Relaxed point defects in B3N3H2C4 (R3m)

Each is one defect in a periodic cell, named by the atoms that it adds and removes. Nearby atoms may have rearranged, and its site needn't be the most stable one. Unless it was free, the lattice is the bulk crystal's, which may come from another functional.

H in place of one N atom (B36C48H25N35, charge -1, atomic moments summing to 0.5 μB), loosely relaxed in r2SCAN+rVV10:
144
Lattice="7.5196 4.3415 0 7.5196 -4.3415 0 3.7598 -0.7236 -16.5244" pbc="T T T"
N 4.141 -0.638 -16.499
N 16.662 -0.641 -16.492
B 10.399 -4.32 -16.134
H 10.396 -3.623 -15.161
B 10.365 -3.961 -13.267
B 6.602 -1.791 -13.266
B 14.124 -1.791 -13.271
N 7.857 -1.067 -13.261
N 10.364 -1.069 -13.266
N 12.871 -1.066 -13.263
N 15.377 -1.068 -13.255
B 7.856 0.378 -13.277
B 10.364 0.376 -13.287
B 12.871 0.378 -13.279
N 6.605 1.105 -13.262
N 9.11 1.102 -13.279
N 11.617 1.102 -13.276
N 14.123 1.104 -13.264
B 9.112 2.549 -13.263
B 11.616 2.548 -13.26
N 9.104 -3.236 -13.196
N 11.625 -3.235 -13.186
B 9.109 -1.795 -13.249
B 11.619 -1.795 -13.249
N 5.351 -1.067 -13.249
B 5.35 0.38 -13.239
B 15.378 0.38 -13.244
N 10.364 3.269 -13.237
H 7.626 -2.816 -10.622
H 10.132 -2.816 -10.621
H 12.637 -2.815 -10.621
H 3.864 -0.644 -10.622
H 6.372 -0.645 -10.622
H 8.879 -0.645 -10.621
H 11.384 -0.645 -10.622
H 13.891 -0.645 -10.622
H 16.399 -0.644 -10.621
H 7.625 1.526 -10.622
H 10.132 1.527 -10.622
H 12.638 1.526 -10.622
C 7.626 -2.816 -9.516
C 10.132 -2.816 -9.516
C 12.639 -2.816 -9.516
C 3.866 -0.645 -9.516
C 6.373 -0.645 -9.516
C 8.879 -0.645 -9.516
C 11.385 -0.645 -9.516
C 13.892 -0.645 -9.516
C 16.399 -0.645 -9.516
C 7.625 1.525 -9.516
C 10.132 1.526 -9.516
C 12.639 1.526 -9.516
C 8.879 -3.538 -9.026
C 11.386 -3.538 -9.026
C 5.119 -1.367 -9.027
C 7.626 -1.368 -9.027
C 10.132 -1.368 -9.027
C 12.639 -1.368 -9.027
C 15.145 -1.368 -9.027
C 6.372 0.803 -9.027
C 8.879 0.803 -9.027
C 11.386 0.803 -9.027
C 13.892 0.803 -9.027
C 10.132 2.974 -9.027
C 8.878 -3.538 -7.472
C 5.119 -1.368 -7.473
C 7.626 -1.367 -7.473
C 10.132 -1.367 -7.472
C 12.638 -1.367 -7.473
C 3.865 0.803 -7.472
C 6.373 0.803 -7.473
C 8.878 0.803 -7.473
C 11.385 0.803 -7.473
C 13.892 0.804 -7.473
C 7.625 2.974 -7.473
C 10.132 2.974 -7.473
C 6.373 -2.09 -6.983
C 8.879 -2.09 -6.982
C 11.385 -2.09 -6.983
C 2.612 0.081 -6.983
C 5.119 0.081 -6.984
C 7.626 0.08 -6.982
C 10.132 0.081 -6.983
C 12.639 0.081 -6.984
C 15.145 0.081 -6.983
C 6.372 2.251 -6.984
C 8.879 2.251 -6.984
C 11.386 2.252 -6.984
H 6.375 -2.089 -5.878
H 8.875 -2.089 -5.877
H 11.384 -2.09 -5.879
H 2.611 0.081 -5.879
H 5.12 0.079 -5.88
H 7.625 0.076 -5.878
H 10.131 0.08 -5.878
H 12.639 0.081 -5.879
H 15.144 0.082 -5.879
H 6.372 2.25 -5.879
H 8.878 2.25 -5.879
H 11.386 2.251 -5.88
B 8.983 -3.568 -3.259
N 10.243 -2.845 -3.283
B 5.235 -1.394 -3.287
B 12.749 -1.4 -3.308
N 3.975 -0.673 -3.336
N 11.499 -0.672 -3.299
N 14.003 -0.677 -3.305
B 3.972 0.774 -3.313
B 6.481 0.763 -3.279
B 11.501 0.774 -3.29
B 14.011 0.771 -3.252
N 5.229 1.497 -3.323
N 7.738 1.496 -3.279
N 10.245 1.497 -3.307
N 12.753 1.497 -3.283
B 7.736 2.937 -3.293
B 10.243 2.942 -3.318
N 8.99 3.665 -3.308
N 7.738 -2.857 -3.199
B 10.238 -1.394 -3.247
N 6.475 -0.67 -3.238
N 8.997 -0.672 -3.173
B 8.992 0.763 -3.249
B 7.728 -1.401 -2.976
B 7.752 -1.337 -0.517
N 9.064 -2.081 -0.203
B 5.559 -1.35 -0.197
N 7.88 0.11 -0.222
N 4.238 -2.072 -0.146
B 2.941 -1.356 -0.112
B 10.342 -1.361 -0.137
N 2.891 0.091 -0.1
N 5.416 0.094 -0.118
N 10.404 0.095 -0.13
B 1.614 0.823 -0.088
B 4.143 0.81 -0.109
B 6.657 0.845 -0.131
B 9.144 0.811 -0.149
B 11.672 0.814 -0.078
N 4.107 2.258 -0.101
N 9.183 2.263 -0.096
B 5.374 2.989 -0.054
B 7.913 2.993 -0.056
N 6.642 2.278 -0.049

B in place of one H atom (B37C48H23N36, charge +2), loosely relaxed in r2SCAN+rVV10:
144
Lattice="7.5196 4.3415 0 7.5196 -4.3415 0 3.7598 -0.7236 -16.5244" pbc="T T T"
B 8.848 -3.474 -16.467
B 11.355 -3.474 -16.463
B 13.861 -3.475 -16.477
N 6.342 -2.029 -16.451
N 8.848 -2.029 -16.455
N 11.354 -2.028 -16.453
N 13.861 -2.029 -16.467
N 16.366 -2.029 -16.457
B 5.089 -1.304 -16.459
B 7.595 -1.303 -16.473
B 10.101 -1.303 -16.469
B 12.608 -1.304 -16.474
B 15.114 -1.304 -16.477
B 17.619 -1.304 -16.46
N 7.594 0.142 -16.465
N 10.101 0.143 -16.45
N 12.607 0.142 -16.452
N 15.115 0.142 -16.456
B 8.847 0.867 -16.474
B 11.355 0.867 -16.46
B 13.861 0.867 -16.469
N 10.101 -4.2 -16.44
N 12.607 -4.2 -16.45
N 11.353 2.313 -16.431
B 6.559 -2.014 -13.259
B 9.059 -2.002 -13.256
B 11.566 -2.003 -13.258
N 7.806 -1.286 -13.275
N 12.819 -1.285 -13.275
B 12.826 0.156 -13.255
N 9.061 -3.458 -13.155
N 11.563 -3.459 -13.162
B 14.066 -2.014 -13.247
N 5.295 -1.287 -13.167
N 10.313 -1.283 -13.245
B 5.304 0.163 -13.197
B 7.799 0.156 -13.245
B 10.312 0.155 -13.19
B 15.321 0.163 -13.194
N 6.55 0.884 -13.234
N 11.566 0.887 -13.153
N 14.075 0.884 -13.244
N 15.331 -1.287 -13.145
N 9.059 0.889 -13.137
B 10.315 -4.12 -13.026
B 9.013 2.305 -13.018
B 11.62 2.302 -13.032
N 10.323 3.06 -12.594
B 10.371 3.072 -11.027
H 7.407 -3 -10.698
H 9.88 -2.968 -10.697
H 12.423 -2.981 -10.718
H 16.445 -0.889 -10.675
H 6.158 -0.816 -10.719
H 8.661 -0.822 -10.706
H 11.156 -0.804 -10.696
H 13.667 -0.811 -10.704
H 12.417 1.313 -10.698
H 7.399 1.351 -10.706
H 9.991 1.627 -10.678
C 7.404 -2.996 -9.592
C 9.906 -2.981 -9.589
C 12.412 -2.994 -9.613
C 3.577 -0.855 -9.618
C 6.143 -0.821 -9.613
C 8.658 -0.819 -9.601
C 11.157 -0.813 -9.59
C 13.671 -0.816 -9.598
C 12.421 1.344 -9.59
C 7.401 1.351 -9.6
C 16.203 -0.83 -9.449
C 9.912 1.381 -9.449
C 8.663 -3.705 -9.089
C 11.15 -3.719 -9.131
C 4.882 -1.549 -9.132
C 7.4 -1.542 -9.11
C 9.906 -1.536 -9.098
C 12.414 -1.543 -9.11
C 14.92 -1.547 -9.111
C 6.143 0.625 -9.114
C 8.65 0.63 -9.113
C 11.171 0.633 -9.089
C 13.673 0.626 -9.098
C 9.905 2.798 -8.925
C 4.89 -1.538 -7.558
C 7.401 -1.542 -7.558
C 12.415 -1.54 -7.558
C 3.641 0.624 -7.558
C 6.151 0.631 -7.561
C 8.655 -3.709 -7.511
C 9.911 -1.541 -7.545
C 8.658 0.633 -7.522
C 11.164 0.629 -7.509
C 13.67 0.629 -7.545
C 7.403 2.802 -7.522
C 9.912 2.804 -7.408
C 6.148 -2.259 -7.071
C 8.654 -2.254 -7.053
C 11.167 -2.267 -7.069
C 4.898 -0.091 -7.075
C 7.396 -0.098 -7.067
C 12.424 -0.098 -7.051
C 6.141 2.075 -7.064
C 2.396 -0.069 -7.003
C 9.908 -0.098 -7.042
C 14.918 -0.091 -7.039
C 8.64 2.07 -6.995
C 11.185 2.073 -7.003
H 11.173 -2.281 -5.965
H 6.142 -2.247 -5.966
H 4.896 -0.092 -5.971
H 7.391 -0.1 -5.962
H 6.137 2.07 -5.96
H 8.646 -2.242 -5.949
H 9.9 -0.11 -5.938
H 12.431 -0.111 -5.947
H 14.907 -0.091 -5.935
H 2.419 0.008 -5.904
H 8.575 2.031 -5.895
H 11.263 2.056 -5.904
B 8.765 -3.647 -3.268
N 7.513 -2.921 -3.274
N 10.019 -2.922 -3.275
B 5.005 -1.476 -3.269
B 7.513 -1.475 -3.27
B 10.021 -1.476 -3.27
B 12.525 -1.477 -3.269
N 6.26 -0.752 -3.275
N 8.768 -0.752 -3.276
N 13.779 -0.751 -3.273
N 3.753 -0.749 -3.276
N 11.274 -0.749 -3.275
B 3.753 0.696 -3.269
B 6.26 0.693 -3.27
B 8.766 0.694 -3.269
B 11.273 0.696 -3.269
B 13.78 0.694 -3.268
N 5.008 1.419 -3.275
N 7.514 1.42 -3.276
N 10.019 1.42 -3.276
N 12.527 1.42 -3.275
B 7.512 2.866 -3.268
B 10.02 2.866 -3.269
N 8.766 3.59 -3.274

B in place of one H atom (B37C48H23N36, charge -2), loosely relaxed in r2SCAN+rVV10:
144
Lattice="7.5196 4.3415 0 7.5196 -4.3415 0 3.7598 -0.7236 -16.5244" pbc="T T T"
B 8.748 2.126 -13.351
B 10.002 -4.386 -13.346
N 8.749 -3.661 -13.339
N 11.256 -3.661 -13.339
B 6.243 -2.215 -13.345
B 8.75 -2.215 -13.345
B 11.255 -2.216 -13.346
B 13.762 -2.215 -13.349
N 4.99 -1.491 -13.338
N 7.497 -1.49 -13.339
N 10.003 -1.489 -13.339
N 12.509 -1.49 -13.341
N 15.015 -1.49 -13.341
B 4.989 -0.045 -13.346
B 7.495 -0.044 -13.347
B 10.002 -0.043 -13.347
B 12.51 -0.045 -13.346
B 15.015 -0.045 -13.348
N 6.242 0.681 -13.34
N 8.749 0.681 -13.341
N 11.257 0.681 -13.339
N 13.763 0.681 -13.339
B 11.255 2.126 -13.346
N 10.002 2.851 -13.341
H 7.521 -2.676 -10.556
H 6.254 -0.498 -10.553
H 8.783 -0.506 -10.552
H 13.773 -0.504 -10.552
H 16.299 -0.499 -10.553
H 7.512 1.665 -10.555
H 10.029 1.674 -10.551
H 10.046 -2.675 -10.535
H 12.509 -2.677 -10.537
H 3.758 -0.471 -10.535
H 11.276 -0.506 -10.544
H 12.525 1.675 -10.549
C 7.519 -2.673 -9.447
C 10.03 -2.67 -9.425
C 12.524 -2.67 -9.427
C 3.757 -0.494 -9.425
C 6.263 -0.499 -9.444
C 8.773 -0.501 -9.443
C 11.278 -0.505 -9.434
C 13.781 -0.501 -9.442
C 16.291 -0.5 -9.444
C 7.516 1.667 -9.446
C 10.027 1.672 -9.442
C 12.528 1.673 -9.44
C 8.773 -3.393 -8.952
C 7.517 -1.224 -8.959
C 15.037 -1.225 -8.96
C 6.261 0.948 -8.95
C 8.773 0.949 -8.956
C 11.277 0.946 -8.951
C 13.783 0.949 -8.957
C 11.278 -3.388 -8.92
C 5.012 -1.219 -8.948
C 10.025 -1.223 -8.942
C 12.53 -1.224 -8.942
C 10.024 3.121 -8.949
C 8.773 -3.393 -7.397
C 11.277 -3.38 -7.351
C 5.013 -1.224 -7.394
C 7.518 -1.222 -7.405
C 10.028 -1.224 -7.384
C 12.529 -1.224 -7.383
C 15.038 -1.221 -7.407
C 6.265 0.948 -7.396
C 8.77 0.949 -7.401
C 11.279 0.947 -7.395
C 13.786 0.947 -7.402
C 10.024 3.119 -7.394
C 6.268 -1.947 -6.913
C 8.766 -1.943 -6.912
C 2.501 0.223 -6.891
C 5.015 0.222 -6.893
C 7.519 0.225 -6.912
C 10.021 0.227 -6.909
C 12.536 0.227 -6.908
C 15.039 0.225 -6.913
C 6.272 2.398 -6.914
C 8.769 2.397 -6.912
C 11.278 2.395 -6.904
C 11.279 -1.92 -6.808
H 6.274 -1.946 -5.81
H 8.779 -1.938 -5.814
H 2.475 0.215 -5.788
H 5.042 0.214 -5.791
H 7.522 0.221 -5.811
H 10.018 0.218 -5.804
H 12.538 0.221 -5.803
H 15.034 0.219 -5.811
H 6.264 2.403 -5.815
H 8.762 2.397 -5.81
H 11.278 2.394 -5.801
B 11.286 -1.927 -5.163
B 10.155 -1.906 -3.759
B 12.426 -1.906 -3.766
N 8.788 -1.19 -3.537
N 13.795 -1.188 -3.548
N 7.537 -3.363 -3.367
B 7.56 -1.906 -3.386
B 8.773 0.237 -3.377
B 13.806 0.238 -3.385
N 7.521 0.977 -3.366
B 7.501 2.434 -3.39
B 8.806 -4.081 -3.311
N 10.043 -3.387 -3.296
N 6.286 -1.2 -3.26
B 6.253 0.256 -3.312
N 5.017 0.954 -3.303
N 8.772 3.146 -3.262
B 5.032 -1.924 -3.212
B 3.771 0.244 -3.229
N 10.023 0.98 -3.239
N 12.556 0.981 -3.249
B 10.023 2.415 -3.209
N 3.767 -1.212 -3.14
B 11.291 0.242 -3.147
N 11.294 -1.15 -3.027
B 11.299 -0.887 -0.281
N 10.041 -1.61 -0.175
B 8.797 -0.887 -0.165
N 11.298 0.566 -0.176
B 2.524 1.291 -0.187
B 5.034 1.291 -0.188
B 10.047 1.287 -0.157
B 12.55 1.287 -0.157
N 5.036 2.732 -0.173
B 6.281 3.456 -0.163
B 7.538 -3.054 -0.141
N 5.033 -1.607 -0.103
N 7.539 -1.608 -0.113
B 3.78 -0.879 -0.144
B 6.286 -0.882 -0.133
N 1.27 0.562 -0.116
N 3.779 0.565 -0.149
N 6.288 0.563 -0.117
N 8.792 0.562 -0.126
N 13.805 0.563 -0.125
B 7.541 1.287 -0.141
N 7.538 2.734 -0.111
N 10.045 2.735 -0.102
B 8.791 3.459 -0.131

B in place of one H atom (B37C48H23N36, charge +1, atomic moments summing to 0.6 μB), loosely relaxed in r2SCAN+rVV10:
144
Lattice="7.5196 4.3415 0 7.5196 -4.3415 0 3.7598 -0.7236 -16.5244" pbc="T T T"
N 10.162 -4.161 -16.452
N 12.669 -4.161 -16.468
B 8.909 -3.436 -16.477
B 11.417 -3.436 -16.474
B 13.923 -3.436 -16.49
N 6.402 -1.99 -16.475
N 8.909 -1.99 -16.475
N 11.416 -1.99 -16.473
N 13.923 -1.99 -16.484
N 16.429 -1.991 -16.472
B 5.149 -1.266 -16.475
B 7.656 -1.265 -16.489
B 10.163 -1.265 -16.485
B 12.67 -1.265 -16.488
B 15.176 -1.265 -16.487
B 17.682 -1.266 -16.473
N 7.656 0.181 -16.486
N 10.162 0.181 -16.475
N 12.669 0.181 -16.477
N 15.175 0.181 -16.472
B 8.909 0.905 -16.489
B 11.416 0.905 -16.479
B 13.922 0.906 -16.485
N 11.415 2.351 -16.461
B 6.583 -1.855 -13.258
B 14.088 -1.86 -13.257
B 9.077 -1.842 -13.273
B 11.586 -1.845 -13.265
N 7.828 -1.122 -13.297
N 10.331 -1.127 -13.263
N 12.841 -1.133 -13.288
N 6.57 1.04 -13.269
N 9.077 -3.295 -13.187
N 11.579 -3.301 -13.176
N 5.333 -1.124 -13.181
B 5.324 0.317 -13.223
B 7.825 0.32 -13.249
B 10.338 0.313 -13.167
B 12.839 0.31 -13.229
B 15.34 0.321 -13.19
N 14.094 1.038 -13.236
N 15.348 -1.129 -13.149
N 11.587 1.029 -13.109
N 9.083 1.052 -13.118
B 10.323 -3.96 -13.035
B 9.03 2.47 -12.964
B 11.665 2.452 -12.864
N 10.322 3.25 -12.598
B 10.988 3.137 -11.225
H 7.353 -3.061 -10.675
H 9.824 -3.023 -10.694
H 12.407 -3.03 -10.698
H 6.125 -0.888 -10.69
H 8.607 -0.894 -10.68
H 11.123 -0.887 -10.68
H 13.636 -0.884 -10.671
H 16.082 -0.88 -10.668
H 12.391 1.247 -10.671
H 7.36 1.296 -10.678
H 9.878 1.258 -10.68
C 3.591 -0.907 -9.667
C 7.358 -3.063 -9.568
C 9.857 -3.053 -9.588
C 12.379 -3.056 -9.592
C 6.11 -0.889 -9.583
C 8.61 -0.895 -9.573
C 11.121 -0.892 -9.573
C 13.627 -0.888 -9.564
C 16.115 -0.89 -9.564
C 7.361 1.283 -9.571
C 9.862 1.272 -9.56
C 12.378 1.268 -9.566
C 8.61 -3.782 -9.083
C 11.115 -3.779 -9.137
C 4.858 -1.62 -9.11
C 7.356 -1.614 -9.084
C 9.865 -1.61 -9.087
C 12.374 -1.613 -9.086
C 14.872 -1.615 -9.072
C 6.107 0.559 -9.092
C 8.609 0.551 -9.086
C 11.121 0.553 -9.08
C 13.628 0.557 -9.073
C 9.848 2.722 -9.094
C 4.845 -1.609 -7.551
C 3.599 0.55 -7.568
C 8.613 -3.78 -7.53
C 7.361 -1.611 -7.53
C 9.865 -1.612 -7.533
C 12.372 -1.613 -7.532
C 6.106 0.56 -7.537
C 8.613 0.558 -7.528
C 11.118 0.558 -7.526
C 13.628 0.557 -7.521
C 7.358 2.729 -7.521
C 9.871 2.732 -7.54
C 6.102 -2.329 -7.052
C 11.118 -2.343 -7.062
C 2.351 -0.162 -7.059
C 4.85 -0.163 -7.066
C 8.614 -2.334 -7.039
C 7.358 -0.163 -7.044
C 9.867 -0.164 -7.04
C 12.372 -0.165 -7.037
C 14.883 -0.163 -7.031
C 6.104 2.006 -7.039
C 8.616 2.008 -7.043
C 11.121 2.01 -7.049
H 11.118 -2.373 -5.957
H 2.374 -0.156 -5.955
H 4.831 -0.158 -5.961
H 6.089 -2.315 -5.946
H 8.617 -2.331 -5.934
H 7.355 -0.159 -5.938
H 9.864 -0.167 -5.934
H 12.368 -0.169 -5.932
H 14.889 -0.16 -5.926
H 6.097 1.998 -5.934
H 8.632 2.011 -5.938
H 11.123 2.023 -5.944
B 8.8 -3.629 -3.254
N 7.547 -2.903 -3.253
N 10.054 -2.904 -3.255
B 5.041 -1.458 -3.256
B 7.546 -1.457 -3.254
B 10.052 -1.458 -3.255
B 12.56 -1.457 -3.254
N 3.788 -0.733 -3.257
N 6.294 -0.731 -3.255
N 8.8 -0.732 -3.254
N 11.306 -0.734 -3.255
N 13.813 -0.732 -3.252
B 3.787 0.713 -3.256
B 6.293 0.714 -3.255
B 8.8 0.713 -3.255
B 11.307 0.712 -3.255
B 13.813 0.713 -3.253
N 5.04 1.439 -3.255
N 7.547 1.439 -3.254
N 10.054 1.437 -3.256
N 12.56 1.438 -3.254
B 7.547 2.885 -3.254
B 10.054 2.883 -3.256
N 8.801 3.608 -3.255

B in place of one N atom (B37C48H24N35, charge -2), loosely relaxed in r2SCAN+rVV10:
144
Lattice="7.5196 4.3415 0 7.5196 -4.3415 0 3.7598 -0.7236 -16.5244" pbc="T T T"
B 11.292 -3.536 -16.274
B 10.007 -1.315 -16.262
B 12.576 -1.315 -16.262
B 11.291 -2.059 -15.652
B 11.275 -2.197 -13.781
N 11.274 -3.673 -13.3
B 10.04 -4.377 -13.233
N 8.769 -3.66 -13.208
B 6.26 -2.214 -13.154
B 8.784 -2.202 -13.2
B 13.763 -2.201 -13.196
N 5.006 -1.494 -13.16
N 10.008 -1.485 -13.236
N 12.539 -1.485 -13.226
B 10.015 -0.065 -13.199
B 12.532 -0.065 -13.194
B 4.987 -0.036 -13.234
B 7.504 -0.04 -13.175
B 15.042 -0.04 -13.172
N 6.258 0.682 -13.208
N 11.274 0.676 -13.204
B 8.767 2.127 -13.155
B 11.273 2.116 -13.191
N 10.022 2.847 -13.161
N 7.509 -1.487 -13.141
N 15.038 -1.487 -13.137
N 8.762 0.683 -13.134
N 13.785 0.683 -13.131
H 7.521 -2.903 -10.653
H 10.033 -2.898 -10.656
H 12.526 -2.898 -10.655
H 3.76 -0.728 -10.654
H 6.266 -0.732 -10.653
H 8.778 -0.736 -10.653
H 11.28 -0.743 -10.655
H 13.781 -0.736 -10.653
H 16.293 -0.732 -10.653
H 7.519 1.438 -10.652
H 10.026 1.436 -10.653
H 12.533 1.436 -10.653
C 7.52 -2.904 -9.55
C 10.027 -2.905 -9.552
C 12.533 -2.904 -9.551
C 3.76 -0.733 -9.55
C 6.266 -0.734 -9.55
C 11.279 -0.735 -9.551
C 8.774 -0.734 -9.55
C 13.785 -0.734 -9.55
C 16.293 -0.733 -9.55
C 7.519 1.437 -9.549
C 10.026 1.437 -9.55
C 12.533 1.437 -9.55
C 8.774 -3.626 -9.059
C 11.28 -3.626 -9.059
C 5.013 -1.456 -9.059
C 7.52 -1.456 -9.059
C 10.027 -1.457 -9.058
C 12.532 -1.457 -9.058
C 15.04 -1.456 -9.059
C 6.266 0.715 -9.059
C 8.773 0.714 -9.059
C 11.28 0.714 -9.06
C 13.787 0.714 -9.059
C 10.027 2.885 -9.059
C 8.774 -3.626 -7.505
C 5.013 -1.455 -7.504
C 7.52 -1.455 -7.504
C 10.027 -1.455 -7.504
C 12.533 -1.456 -7.504
C 3.76 0.716 -7.505
C 6.266 0.716 -7.505
C 8.773 0.715 -7.505
C 11.28 0.715 -7.505
C 13.786 0.715 -7.504
C 7.52 2.886 -7.505
C 10.026 2.886 -7.505
C 6.267 -2.178 -7.015
C 8.774 -2.178 -7.014
C 11.28 -2.178 -7.013
C 2.507 -0.007 -7.014
C 5.014 -0.007 -7.014
C 7.52 -0.007 -7.014
C 10.027 -0.007 -7.014
C 12.533 -0.007 -7.014
C 15.04 -0.007 -7.015
C 6.267 2.164 -7.014
C 8.773 2.164 -7.015
C 11.28 2.163 -7.015
H 6.267 -2.178 -5.908
H 8.773 -2.178 -5.908
H 11.28 -2.179 -5.907
H 2.507 -0.007 -5.908
H 5.014 -0.007 -5.908
H 7.52 -0.007 -5.908
H 10.027 -0.007 -5.908
H 12.533 -0.006 -5.908
H 15.04 -0.007 -5.909
H 6.268 2.163 -5.908
H 8.774 2.163 -5.909
H 11.28 2.163 -5.909
N 7.509 -2.938 -3.258
N 10.015 -2.937 -3.259
N 3.749 -0.766 -3.266
N 11.27 -0.766 -3.265
N 13.776 -0.767 -3.267
N 5.003 1.403 -3.261
N 7.509 1.403 -3.251
N 10.015 1.404 -3.262
N 12.523 1.404 -3.262
N 8.762 3.574 -3.266
B 8.761 -3.662 -3.237
B 5.003 -1.492 -3.234
B 7.509 -1.493 -3.227
B 10.015 -1.492 -3.232
B 12.522 -1.493 -3.244
N 6.256 -0.769 -3.249
N 8.763 -0.768 -3.246
B 3.749 0.679 -3.242
B 6.256 0.676 -3.227
B 8.762 0.676 -3.226
B 11.269 0.679 -3.243
B 13.776 0.679 -3.239
B 7.509 2.848 -3.241
B 10.015 2.849 -3.244
N 2.521 -1.336 -0.17
N 12.546 -1.335 -0.169
N 5.004 -1.327 -0.05
N 10.06 -1.324 -0.051
B 1.27 -0.614 -0.116
B 3.769 -0.607 -0.114
B 11.297 -0.609 -0.114
B 13.799 -0.616 -0.115
N 3.764 0.842 -0.116
N 11.301 0.84 -0.114
N 6.26 0.85 -0.051
N 8.805 0.85 -0.052
B 5.023 1.564 -0.116
B 10.043 1.563 -0.116
N 7.535 2.998 -0.123
N 6.276 -3.53 -0.046
N 8.79 -3.528 -0.046
B 5.037 -2.776 -0.044
B 10.028 -2.774 -0.043
B 7.533 1.549 -0.047

B in place of one N atom (B37C48H24N35, charge -1, atomic moments summing to 0.5 μB), loosely relaxed in r2SCAN+rVV10:
144
Lattice="7.5196 4.3415 0 7.5196 -4.3415 0 3.7598 -0.7236 -16.5244" pbc="T T T"
N 10.046 -4.206 -16.488
N 12.57 -4.206 -16.495
B 9.987 -1.228 -16.281
B 12.628 -1.23 -16.31
B 11.309 -3.523 -16.221
B 11.311 -1.983 -15.817
B 11.253 -2.277 -13.335
B 10.005 -4.45 -13.232
N 8.75 -3.723 -13.227
N 11.253 -3.732 -13.205
B 6.242 -2.279 -13.237
B 8.749 -2.275 -13.218
B 13.758 -2.275 -13.222
N 4.989 -1.557 -13.231
N 7.492 -1.55 -13.221
N 9.992 -1.55 -13.18
N 12.515 -1.55 -13.184
N 15.015 -1.551 -13.225
B 4.982 -0.108 -13.233
B 7.49 -0.105 -13.235
B 9.999 -0.112 -13.221
B 12.509 -0.112 -13.223
B 15.017 -0.105 -13.237
N 6.238 0.618 -13.228
N 8.746 0.619 -13.221
N 11.254 0.616 -13.228
N 13.762 0.618 -13.224
B 8.746 2.063 -13.237
B 11.254 2.06 -13.243
N 10 2.785 -13.231
H 7.52 -2.912 -10.646
H 10.029 -2.911 -10.645
H 12.53 -2.911 -10.645
H 3.76 -0.74 -10.646
H 6.267 -0.741 -10.646
H 8.774 -0.742 -10.645
H 11.279 -0.744 -10.645
H 13.785 -0.742 -10.645
H 16.293 -0.741 -10.646
H 7.519 1.43 -10.646
H 10.026 1.43 -10.645
H 12.532 1.43 -10.646
C 7.52 -2.913 -9.541
C 10.027 -2.912 -9.541
C 12.532 -2.912 -9.541
C 3.76 -0.743 -9.541
C 6.267 -0.741 -9.541
C 8.772 -0.742 -9.54
C 11.279 -0.743 -9.541
C 13.786 -0.741 -9.54
C 16.292 -0.741 -9.541
C 7.52 1.429 -9.541
C 10.027 1.429 -9.541
C 12.532 1.429 -9.541
C 8.774 -3.634 -9.051
C 11.28 -3.636 -9.051
C 5.014 -1.464 -9.051
C 7.52 -1.465 -9.051
C 10.026 -1.464 -9.051
C 12.533 -1.464 -9.051
C 15.039 -1.464 -9.052
C 6.266 0.707 -9.051
C 8.773 0.707 -9.052
C 11.28 0.706 -9.052
C 13.786 0.708 -9.051
C 10.026 2.878 -9.052
C 8.774 -3.634 -7.497
C 5.013 -1.463 -7.497
C 7.52 -1.462 -7.497
C 10.026 -1.463 -7.497
C 12.534 -1.463 -7.497
C 3.76 0.708 -7.497
C 6.267 0.708 -7.497
C 8.774 0.708 -7.497
C 11.28 0.708 -7.497
C 13.786 0.707 -7.497
C 7.52 2.879 -7.497
C 10.026 2.878 -7.497
C 6.267 -2.186 -7.008
C 8.773 -2.185 -7.008
C 11.28 -2.185 -7.007
C 2.508 -0.015 -7.008
C 5.013 -0.015 -7.008
C 7.52 -0.014 -7.007
C 10.027 -0.015 -7.007
C 12.533 -0.015 -7.008
C 15.04 -0.014 -7.008
C 6.267 2.156 -7.008
C 8.773 2.156 -7.008
C 11.28 2.157 -7.007
H 6.267 -2.186 -5.902
H 8.773 -2.186 -5.902
H 11.28 -2.185 -5.902
H 2.507 -0.015 -5.902
H 5.014 -0.015 -5.902
H 7.52 -0.015 -5.902
H 10.027 -0.015 -5.902
H 12.533 -0.015 -5.902
H 15.04 -0.015 -5.902
H 6.267 2.156 -5.902
H 8.773 2.156 -5.902
H 11.28 2.156 -5.902
B 8.766 -3.638 -3.259
N 7.514 -2.913 -3.266
N 10.02 -2.913 -3.27
B 5.008 -1.468 -3.258
B 10.02 -1.467 -3.255
B 12.527 -1.468 -3.266
N 3.754 -0.742 -3.278
N 6.261 -0.744 -3.262
N 8.768 -0.743 -3.261
N 11.275 -0.742 -3.278
N 13.781 -0.743 -3.279
B 3.754 0.704 -3.264
B 6.261 0.7 -3.252
B 8.766 0.701 -3.251
B 11.273 0.704 -3.266
B 13.781 0.703 -3.261
N 5.009 1.428 -3.275
N 7.514 1.428 -3.265
N 10.02 1.428 -3.276
N 12.528 1.428 -3.274
B 7.514 2.873 -3.263
B 10.02 2.874 -3.266
N 8.767 3.599 -3.277
B 7.514 -1.468 -3.245
N 2.536 -1.272 -0.157
N 12.56 -1.272 -0.157
B 1.285 -0.564 -0.086
B 13.812 -0.565 -0.083
B 3.774 -0.541 -0.104
B 11.322 -0.541 -0.117
N 3.774 0.906 -0.101
N 8.83 0.922 -0.061
N 11.322 0.906 -0.105
B 5.028 1.633 -0.116
B 10.068 1.633 -0.125
N 7.548 3.054 -0.092
B 5.054 -2.713 -0.009
B 10.042 -2.713 -0.022
N 5.007 -1.261 -0.014
N 10.087 -1.261 -0.044
N 6.264 0.923 -0.039
B 7.547 1.61 -0.049
